Relaxed surfaces of Ge3SiO8 (P3221)

Miller indices refer to the conventional cell with roughly a = 10.1 Å, c = 5.7 Å. A slab's termination, or an adsorbate's site, needn't be the most stable one. Unless it was free, the lattice is the bulk crystal's, which may come from another functional.

A (10-10) slab (9 Ge, 24 O and 3 Si atoms), relaxed in RPBE with the first 10 atoms held:
36
Lattice="5.755 0 0 0 10.3264 0 0 0 22.7942" pbc="T T F"
O 1.302 1.341 10.138
O 1.325 6.542 10.207
O 3.244 3.443 10.798
O 3.158 8.454 10.857
Ge 1.918 2.429 11.397
Si 1.918 7.513 11.397
O 0.679 8.454 11.937
O 0.593 3.443 11.997
O 2.511 6.542 12.587
O 2.535 1.341 12.656
O 0.992 1.823 7.353
O 0.513 5.29 7.678
Ge 0.915 3.527 8.062
O 2.68 3.793 8.257
O 4.848 7.823 8.425
O 2.174 9.553 8.381
Ge 0.893 0.522 8.647
O 4.908 0.092 9.01
O 5.212 3.17 9.04
Ge 5.681 6.351 9.043
Ge 3.744 9.047 9.211
Si 3.84 3.998 9.404
O 4.273 5.542 9.759
O 5.319 5.542 13.035
Si 5.751 3.998 13.39
Ge 0.092 9.047 13.583
O 4.683 0.092 13.784
O 4.38 3.17 13.754
Ge 3.911 6.351 13.751
Ge 2.944 0.522 14.147
O 4.743 7.823 14.37
O 1.663 9.553 14.414
O 1.157 3.793 14.537
Ge 2.922 3.527 14.732
O 3.323 5.29 15.116
O 2.845 1.823 15.441

A (10-10) slab with H added as an adsorbate (9 Ge, 1 H, 24 O and 3 Si atoms, net moment 1 μB), relaxed in RPBE with the first 21 atoms held:
37
Lattice="5.755 0 0 0 10.3264 0 0 0 22.7942" pbc="T T F"
O 0.992 1.823 6.103
O 0.513 5.29 6.428
Ge 0.915 3.527 6.812
O 2.68 3.793 7.007
O 2.174 9.553 7.131
O 4.848 7.823 7.175
Ge 0.893 0.522 7.397
O 4.908 0.092 7.76
O 5.212 3.17 7.79
Ge 5.681 6.351 7.793
Ge 3.744 9.047 7.961
Si 3.84 3.998 8.154
O 4.273 5.542 8.509
O 1.302 1.341 8.888
O 1.325 6.542 8.957
O 3.244 3.443 9.548
O 3.158 8.454 9.607
Ge 1.918 2.429 10.147
Si 1.918 7.513 10.147
O 0.593 3.443 10.747
O 0.679 8.454 10.687
O 2.568 1.269 11.331
O 2.528 6.525 11.32
O 5.319 5.594 11.901
Si 0.026 4.041 12.154
O 5.189 0.418 12.275
Ge 0.029 9.032 12.265
O 4.358 3.234 12.496
Ge 3.856 6.43 12.505
Ge 3.811 1.492 12.584
O 4.398 8.089 12.869
O 1.092 3.808 13.365
O 1.393 9.005 13.411
O 3.298 5.54 13.951
H 1.306 9.737 14.048
O 3.026 1.814 14.162
Ge 2.723 3.766 14.155

A (10-10) slab with H added as an adsorbate (9 Ge, 1 H, 24 O and 3 Si atoms, net moment 1 μB), relaxed in RPBE with the first 21 atoms held:
37
Lattice="5.755 0 0 0 10.3264 0 0 0 22.7942" pbc="T T F"
O 0.992 1.823 6.103
O 0.513 5.29 6.428
Ge 0.915 3.527 6.812
O 2.68 3.793 7.007
O 2.174 9.553 7.131
O 4.848 7.823 7.175
Ge 0.893 0.522 7.397
O 4.908 0.092 7.76
O 5.212 3.17 7.79
Ge 5.681 6.351 7.793
Ge 3.744 9.047 7.961
Si 3.84 3.998 8.154
O 4.273 5.542 8.509
O 1.302 1.341 8.888
O 1.325 6.542 8.957
O 3.244 3.443 9.548
O 3.158 8.454 9.607
Ge 1.918 2.429 10.147
Si 1.918 7.513 10.147
O 0.593 3.443 10.747
O 0.679 8.454 10.687
O 2.51 6.505 11.314
O 2.557 1.283 11.355
O 5.331 5.619 11.899
Si 0.028 4.055 12.145
O 5.159 0.4 12.244
Ge 5.737 9.011 12.272
O 4.361 3.257 12.44
Ge 3.84 6.401 12.495
Ge 3.829 1.533 12.584
O 4.274 8.116 12.805
H 2.091 8.893 13.259
O 1.071 3.826 13.373
O 1.172 8.869 13.579
O 3.309 5.517 13.953
O 3.068 1.878 14.174
Ge 2.672 3.773 14.208

A (10-10) slab (9 Ge, 24 O and 3 Si atoms), relaxed in RPBE with the first 21 atoms held:
36
Lattice="5.755 0 0 0 10.3264 0 0 0 22.7942" pbc="T T F"
O 0.992 1.823 6.103
O 0.513 5.29 6.428
Ge 0.915 3.527 6.812
O 2.68 3.793 7.007
O 2.174 9.553 7.131
O 4.848 7.823 7.175
Ge 0.893 0.522 7.397
O 4.908 0.092 7.76
O 5.212 3.17 7.79
Ge 5.681 6.351 7.793
Ge 3.744 9.047 7.961
Si 3.84 3.998 8.154
O 4.273 5.542 8.509
O 1.302 1.341 8.888
O 1.325 6.542 8.957
O 3.244 3.443 9.548
O 3.158 8.454 9.607
Ge 1.918 2.429 10.147
Si 1.918 7.513 10.147
O 0.593 3.443 10.747
O 0.679 8.454 10.687
O 2.348 1.247 11.347
O 2.609 6.67 11.425
O 5.363 5.575 11.808
Si 5.754 4.014 12.13
Ge 0.118 9.074 12.332
O 4.662 0.099 12.428
O 4.348 3.205 12.436
Ge 3.983 6.399 12.559
Ge 2.944 0.546 12.844
O 4.838 7.848 13.198
O 1.669 9.586 13.181
O 1.157 3.812 13.286
Ge 2.927 3.565 13.476
O 3.367 5.305 13.897
O 2.868 1.846 14.142
